Relaxed surfaces of Zn2GaMoN4 (Pmn21)

Miller indices refer to the conventional cell with roughly a = 6.5 Å, b = 5.6 Å, c = 5.3 Å. A slab's termination, or an adsorbate's site, needn't be the most stable one. Unless it was free, the lattice is the bulk crystal's, which may come from another functional.

A (101) slab (12 Ga, 12 Mo, 48 N and 24 Zn atoms), relaxed in r2SCAN with the first 36 atoms held:
96
Lattice="5.606 0 0 -0.0268 16.7886 0 0 0 26.8909" pbc="T T F"
Ga 0.894 2.53 11.395
Ga 4.705 6.729 11.392
Ga 0.881 10.924 11.395
Ga 4.691 15.123 11.392
N 4.678 2.083 11.947
N 4.665 10.477 11.947
N 0.92 6.277 11.95
N 0.907 14.671 11.95
Zn 3.716 3.81 12.418
Zn 1.884 8.007 12.42
Zn 3.703 12.204 12.418
Zn 1.871 16.401 12.42
N 1.783 3.428 12.872
N 3.819 7.631 12.872
N 1.769 11.822 12.872
N 3.806 16.025 12.872
Mo 4.675 0.872 13.444
Mo 0.944 5.066 13.447
Mo 4.662 9.266 13.444
Mo 0.931 13.46 13.447
N 0.858 0.438 13.98
N 4.757 4.639 13.975
N 0.844 8.832 13.98
N 4.743 13.034 13.975
Zn 1.897 2.137 14.461
Zn 3.716 6.335 14.461
Zn 1.884 10.531 14.461
Zn 3.703 14.729 14.461
N 3.833 1.772 14.924
N 1.783 5.971 14.929
N 3.819 10.167 14.924
N 1.769 14.365 14.929
Ga 4.718 3.409 15.496
Ga 0.894 7.604 15.499
Ga 4.705 11.803 15.496
Ga 0.881 15.998 15.499
Ga 1.13 5.281 7.559
Ga 1.117 13.676 7.558
N 4.789 5.356 7.966
N 4.775 13.75 7.966
N 0.98 1.172 8.077
N 0.967 9.567 8.077
Zn 1.823 2.942 8.184
Zn 1.81 11.337 8.184
Zn 3.742 6.9 8.535
Zn 3.729 15.294 8.535
N 1.816 6.762 8.725
N 1.803 15.157 8.725
N 3.608 2.768 8.976
N 3.594 11.162 8.976
Mo 0.96 0.009 9.33
Mo 0.947 8.403 9.33
Mo 4.619 4.194 9.377
Mo 4.606 12.588 9.377
N 4.728 7.993 9.847
N 4.714 16.387 9.847
N 0.78 3.761 9.893
N 0.766 12.155 9.893
Zn 3.71 1.295 10.295
Zn 3.697 9.689 10.295
Zn 1.851 5.461 10.369
Zn 1.838 13.855 10.369
N 1.784 0.875 10.846
N 1.771 9.269 10.846
N 3.771 5.125 10.863
N 3.757 13.519 10.863
N 4.686 7.154 16.023
N 4.673 15.549 16.023
N 0.924 2.991 16.069
N 0.911 11.385 16.069
Zn 3.763 0.466 16.543
Zn 3.75 8.86 16.543
Zn 1.861 4.702 16.565
Zn 1.847 13.097 16.565
N 1.834 0.118 16.954
N 3.802 4.284 17.01
N 1.821 8.513 16.954
N 3.789 12.679 17.01
Mo 0.952 1.733 17.532
Mo 4.66 5.947 17.53
Mo 0.939 10.128 17.532
Mo 4.646 14.341 17.53
N 0.775 5.75 17.939
N 0.762 14.144 17.939
N 4.817 1.258 18.167
N 4.803 9.653 18.167
Zn 3.674 2.812 18.321
Zn 3.661 11.207 18.321
Zn 1.912 7.253 18.636
Zn 1.899 15.647 18.636
N 1.893 2.402 18.819
N 1.88 10.796 18.818
N 3.838 6.889 18.872
N 3.825 15.283 18.872
Ga 5.239 8.13 19.511
Ga 5.225 16.524 19.511

A (110) slab (12 Ga, 12 Mo, 48 N and 24 Zn atoms), relaxed in r2SCAN:
96
Lattice="8.6035 0 0 -0.0174 10.5585 0 0 0 26.5684" pbc="T T F"
Ga 0.519 2.643 6.698
Ga 0.51 7.923 6.699
N 0.564 0.726 7.456
N 0.556 6.006 7.456
N 2.66 3.244 7.808
Zn 2.205 5.111 7.792
N 2.651 8.524 7.808
Zn 2.196 10.391 7.792
N 6.297 0.699 8.456
N 6.288 5.978 8.456
Zn 6.319 2.609 8.59
N 8.057 3.457 8.588
Zn 6.31 7.888 8.59
N 8.048 8.736 8.588
Mo 7.99 0.043 8.659
Mo 7.981 5.322 8.659
N 3.066 0.727 9.396
Mo 3.132 2.629 9.385
N 3.057 6.006 9.396
Mo 3.123 7.908 9.385
Zn 4.96 0.01 9.727
Zn 4.952 5.289 9.727
N 4.905 3.265 9.808
N 4.897 8.544 9.808
N 0.079 0.622 10.412
Zn 0.056 2.659 10.387
N 0.07 5.901 10.412
Zn 0.047 7.939 10.387
N 1.96 3.335 10.721
N 1.952 8.614 10.721
Ga 1.862 0.015 10.803
Ga 1.854 5.294 10.803
N 5.489 0.707 11.614
Ga 5.545 2.659 11.562
N 5.481 5.987 11.614
Ga 5.536 7.938 11.562
Zn 7.412 0.01 11.825
Zn 7.403 5.289 11.825
N 7.375 3.233 11.89
N 7.366 8.512 11.89
N 2.541 0.594 12.521
N 2.532 5.874 12.521
Zn 2.492 2.646 12.585
Zn 2.483 7.925 12.585
N 4.355 3.376 12.924
N 4.346 8.655 12.924
Mo 4.332 0.019 12.964
Mo 4.323 5.298 12.964
N 8.019 0.734 13.64
Mo 8.039 2.657 13.607
N 8.01 6.013 13.64
Mo 8.03 7.936 13.607
Zn 1.278 0.007 13.983
N 1.228 3.235 14.046
Zn 1.269 5.286 13.983
N 1.219 8.514 14.046
N 5.001 0.599 14.68
Zn 4.961 2.654 14.742
N 4.992 5.879 14.68
Zn 4.952 7.933 14.742
Ga 6.829 0.024 15.005
N 6.883 3.354 14.953
Ga 6.82 5.304 15.005
N 6.874 8.634 14.953
N 1.809 0.699 15.846
Ga 1.908 2.659 15.764
N 1.8 5.978 15.846
Ga 1.899 7.938 15.764
Zn 3.714 0.026 16.181
N 3.691 3.267 16.156
Zn 3.706 5.305 16.181
N 3.682 8.546 16.156
N 7.467 0.632 16.758
Zn 7.412 2.655 16.841
N 7.459 5.911 16.758
Zn 7.403 7.934 16.841
N 0.702 3.371 17.17
Mo 0.629 5.272 17.182
N 0.694 8.65 17.17
Mo 0.62 10.552 17.182
Mo 4.384 2.688 17.908
Mo 4.376 7.967 17.908
N 4.315 0.822 17.982
Zn 6.046 5.257 17.977
N 4.306 6.102 17.982
Zn 6.037 10.536 17.977
N 6.076 3.347 18.112
N 6.067 8.626 18.112
N 1.108 0.61 18.759
Zn 1.557 2.478 18.774
N 1.099 5.889 18.759
Zn 1.548 7.757 18.774
N 3.206 3.371 19.111
N 3.197 8.65 19.111
Ga 3.255 0.009 19.869
Ga 3.246 5.289 19.869

A (101) slab (12 Ga, 12 Mo, 48 N and 24 Zn atoms), relaxed in r2SCAN with the first 32 atoms held:
96
Lattice="5.606 0 0 -0.0268 16.7886 0 0 0 26.3265" pbc="T T F"
Ga 0.894 2.53 11.397
Ga 4.705 6.729 11.395
Ga 0.881 10.924 11.397
Ga 4.691 15.123 11.395
N 4.678 2.083 11.949
N 4.665 10.477 11.949
N 0.92 6.277 11.953
N 0.907 14.671 11.953
Zn 3.716 3.81 12.421
Zn 1.884 8.007 12.422
Zn 3.703 12.204 12.421
Zn 1.871 16.401 12.422
N 1.783 3.428 12.875
N 3.819 7.631 12.875
N 1.769 11.822 12.875
N 3.806 16.025 12.875
Mo 4.675 0.872 13.446
Mo 4.662 9.266 13.446
Mo 0.944 5.066 13.45
Mo 0.931 13.46 13.45
N 0.858 0.438 13.983
N 4.757 4.639 13.978
N 0.844 8.832 13.983
N 4.743 13.034 13.978
Zn 1.897 2.137 14.464
Zn 3.716 6.335 14.463
Zn 1.884 10.531 14.464
Zn 3.703 14.729 14.463
N 3.833 1.772 14.926
N 1.783 5.971 14.932
N 3.819 10.167 14.926
N 1.769 14.365 14.932
Ga 4.45 1.133 7.55
Ga 4.437 9.527 7.55
Ga 1.17 5.328 7.559
Ga 1.157 13.723 7.559
N 0.806 1.226 7.989
N 4.804 5.415 8.001
N 0.793 9.62 7.989
N 4.791 13.81 8.001
Zn 1.835 2.931 8.221
Zn 3.774 7.135 8.224
Zn 1.822 11.325 8.221
Zn 3.76 15.53 8.224
N 1.864 6.809 8.743
N 1.851 15.203 8.743
N 3.743 2.61 8.752
N 3.73 11.005 8.752
Mo 0.971 0.015 9.332
Mo 4.639 4.21 9.34
Mo 0.958 8.41 9.332
Mo 4.626 12.604 9.34
N 0.793 3.792 9.863
N 4.802 7.99 9.868
N 0.78 12.186 9.863
N 4.789 16.384 9.868
Zn 3.721 1.304 10.377
Zn 1.883 5.514 10.376
Zn 3.707 9.698 10.377
Zn 1.87 13.909 10.376
N 1.804 0.899 10.817
N 3.796 5.092 10.816
N 1.791 9.293 10.817
N 3.783 13.486 10.816
Ga 4.719 3.402 15.561
Ga 0.889 7.598 15.566
Ga 4.705 11.797 15.561
Ga 0.876 15.992 15.566
N 0.935 2.998 15.981
N 4.673 7.193 15.985
N 0.922 11.392 15.981
N 4.66 15.588 15.985
Zn 3.778 0.438 16.67
Zn 1.84 4.635 16.674
Zn 3.765 8.832 16.67
Zn 1.827 13.029 16.674
N 1.833 0.106 16.985
N 3.786 4.3 16.981
N 1.82 8.5 16.985
N 3.773 12.694 16.981
Mo 0.928 1.756 17.539
Mo 4.685 5.951 17.54
Mo 0.915 10.151 17.539
Mo 4.672 14.346 17.54
N 4.796 1.502 17.981
N 0.818 5.7 17.981
N 4.783 9.897 17.981
N 0.805 14.095 17.981
Zn 3.575 2.891 18.415
Zn 2.038 7.09 18.417
Zn 3.562 11.285 18.415
Zn 2.024 15.485 18.417
N 1.772 2.536 18.843
N 3.839 6.727 18.846
N 1.758 10.93 18.843
N 3.826 15.121 18.846

A (010) slab (8 Ga, 8 Mo, 32 N and 16 Zn atoms), relaxed in r2SCAN:
64
Lattice="6.5264 0 0 0 10.5585 0 0 0 23.9663" pbc="T T F"
N 1.652 3.255 7.435
N 4.874 3.255 7.435
N 1.652 8.534 7.435
N 4.874 8.534 7.435
Zn 1.615 5.171 7.585
Zn 4.911 5.171 7.585
Zn 1.615 10.45 7.585
Zn 4.911 10.45 7.585
N 3.263 0.719 8.232
Ga 0 2.659 8.239
Mo 3.263 2.668 8.174
N 3.263 5.999 8.232
Ga 0 7.939 8.239
Mo 3.263 7.947 8.173
N 0 0.722 8.322
N 0 6.001 8.322
N 3.263 3.332 10.026
N 3.263 8.611 10.026
N 0 3.396 10.08
Ga 3.263 5.278 10.105
N 0 8.675 10.08
Ga 3.263 10.557 10.105
Mo 0 0.045 10.185
Mo 0 5.324 10.185
N 1.645 0.619 10.977
N 4.881 0.619 10.977
Zn 1.643 2.677 11.027
Zn 4.883 2.677 11.027
N 1.646 5.899 10.977
N 4.881 5.899 10.977
Zn 1.643 7.956 11.027
Zn 4.883 7.956 11.027
Zn 1.615 0.042 12.937
Zn 4.911 0.042 12.937
Zn 1.615 5.321 12.937
Zn 4.911 5.321 12.937
N 1.621 3.256 12.986
N 4.905 3.256 12.986
N 1.621 8.535 12.986
N 4.905 8.535 12.986
Mo 3.263 2.693 13.781
Mo 3.263 7.972 13.781
N 0 0.691 13.939
N 3.263 0.766 13.874
Ga 0 2.636 13.87
N 0 5.971 13.939
N 3.263 6.045 13.874
Ga 0 7.915 13.87
N 3.263 3.378 15.629
N 3.263 8.657 15.629
Ga 3.263 0.039 15.723
N 0 3.369 15.732
Ga 3.263 5.318 15.723
N 0 8.648 15.732
Mo 0 0.05 15.812
Mo 0 5.329 15.812
Zn 1.647 2.546 16.379
Zn 4.88 2.546 16.379
Zn 1.647 7.825 16.379
Zn 4.88 7.825 16.379
N 1.623 0.631 16.537
N 4.903 0.631 16.537
N 1.623 5.911 16.537
N 4.903 5.911 16.537

A (100) slab (8 Ga, 8 Mo, 32 N and 16 Zn atoms), relaxed in r2SCAN:
64
Lattice="5.606 0 0 -0.0268 10.5585 0 0 0 27.6362" pbc="T T F"
N 1.964 4.893 7.62
N 1.951 10.172 7.62
Zn 3.582 0.618 7.706
Zn 3.569 5.897 7.705
Ga 4.67 2.614 8.489
Ga 4.657 7.894 8.488
N 4.759 4.517 8.813
N 4.745 9.796 8.813
Mo 0.933 0.014 8.953
Mo 0.919 5.294 8.953
N 0.761 1.843 9.082
N 0.747 7.122 9.082
Zn 1.862 2.638 10.471
Zn 3.764 5.16 10.478
Zn 1.849 7.917 10.471
Zn 3.751 10.44 10.479
N 1.839 4.633 10.587
N 1.826 9.912 10.588
N 3.728 1.941 10.818
N 3.714 7.22 10.819
N 0.794 1.886 12.234
Mo 4.659 2.573 12.219
N 4.731 4.457 12.173
Ga 0.95 5.217 12.159
N 0.781 7.166 12.234
Mo 4.645 7.852 12.219
N 4.717 9.736 12.173
Ga 0.937 10.497 12.159
N 3.778 1.993 13.833
Zn 1.851 2.584 13.832
N 1.815 4.634 13.809
Zn 3.741 5.222 13.811
N 3.764 7.272 13.833
Zn 1.838 7.863 13.832
N 1.802 9.913 13.81
Zn 3.728 10.501 13.811
N 4.799 4.525 15.408
Mo 0.933 5.214 15.423
N 4.786 9.804 15.409
Mo 0.92 10.493 15.424
N 0.864 1.818 15.471
Ga 4.642 2.576 15.484
N 0.85 7.098 15.471
Ga 4.629 7.855 15.484
N 1.867 4.581 16.821
N 1.853 9.86 16.822
N 3.754 1.994 17.056
N 3.74 7.273 17.056
Zn 1.828 2.523 17.165
Zn 3.731 5.278 17.171
Zn 1.814 7.802 17.165
Zn 3.717 10.557 17.173
N 4.835 4.486 18.56
N 4.822 9.766 18.562
Mo 4.67 2.657 18.691
Mo 4.656 7.937 18.691
N 0.833 1.884 18.833
N 0.819 7.163 18.833
Ga 0.92 5.263 19.161
Ga 0.908 10.542 19.161
Zn 2.02 3.268 19.937
Zn 2.006 8.546 19.937
N 3.623 2.259 20.023
N 3.609 7.537 20.023
